Relaxed crystal structures

BiRhS (P213), relaxed in r2SCAN:
{"group": "P2_13", "cell": {"a": 6.183}, "sites": [["Bi", "4a", 0.3722, 0.3722, 0.3722], ["Rh", "4a", 0.0205, 0.0205, 0.0205], ["S", "4a", 0.6185, 0.6185, 0.6185]]}

IrSbS (P213), relaxed in r2SCAN:
{"group": "P2_13", "cell": {"a": 6.073}, "sites": [["Sb", "4a", 0.3779, 0.3779, 0.3779], ["Ir", "4a", 0.0118, 0.0118, 0.0118], ["S", "4a", 0.6165, 0.6165, 0.6165]]}

OsSbS (P21/c), relaxed in r2SCAN:
{"group": "P2_1/c", "cell": {"a": 6.243, "b": 6.164, "c": 6.253, "beta": 111.48}, "sites": [["Os", "4e", 0.2956, 0.0132, 0.3022], ["S", "4e", 0.3534, 0.3677, 0.1803], ["Sb", "4e", 0.1491, 0.6296, 0.3723]]}

PtGeS (P213), relaxed in r2SCAN:
{"group": "P2_13", "cell": {"a": 5.901}, "sites": [["Ge", "4a", 0.3865, 0.3865, 0.3865], ["Pt", "4a", -0.0008, -0.0008, -0.0008], ["S", "4a", 0.6143, 0.6143, 0.6143]]}

MoSBr (F-43m), relaxed in r2SCAN:
{"group": "F-43m", "cell": {"a": 10.026}, "sites": [["Mo", "16e", 0.4024, 0.4024, 0.4024], ["S", "16e", 0.6311, 0.6311, 0.6311], ["Br", "16e", 0.1281, 0.1281, 0.1281]]}

ReTeS (F-43m), relaxed in r2SCAN:
{"group": "F-43m", "cell": {"a": 10.135}, "sites": [["Re", "16e", 0.4027, 0.4027, 0.4027], ["S", "16e", 0.6284, 0.6284, 0.6284], ["Te", "16e", 0.1278, 0.1278, 0.1278]]}

MoSI (F-43m), relaxed in r2SCAN:
{"group": "F-43m", "cell": {"a": 10.474}, "sites": [["Mo", "16e", 0.4062, 0.4062, 0.4062], ["S", "16e", 0.6262, 0.6262, 0.6262], ["I", "16e", 0.1264, 0.1264, 0.1264]]}

ReSeS (F-43m), relaxed in r2SCAN:
{"group": "F-43m", "cell": {"a": 9.696}, "sites": [["Re", "16e", 0.3982, 0.3982, 0.3982], ["S", "16e", 0.6333, 0.6333, 0.6333], ["Se", "16e", 0.1293, 0.1293, 0.1293]]}

TcSeS (F-43m), relaxed in r2SCAN:
{"group": "F-43m", "cell": {"a": 9.693}, "sites": [["Tc", "16e", 0.3984, 0.3984, 0.3984], ["S", "16e", 0.6322, 0.6322, 0.6322], ["Se", "16e", 0.1301, 0.1301, 0.1301]]}

WSI (F-43m), relaxed in r2SCAN:
{"group": "F-43m", "cell": {"a": 10.441}, "sites": [["W", "16e", 0.4065, 0.4065, 0.4065], ["S", "16e", 0.628, 0.628, 0.628], ["I", "16e", 0.1266, 0.1266, 0.1266]]}

RhPS (P213), relaxed in r2SCAN:
{"group": "P2_13", "cell": {"a": 5.664}, "sites": [["P", "4a", 0.3904, 0.3904, 0.3904], ["Rh", "4a", -0.0065, -0.0065, -0.0065], ["S", "4a", 0.6099, 0.6099, 0.6099]]}
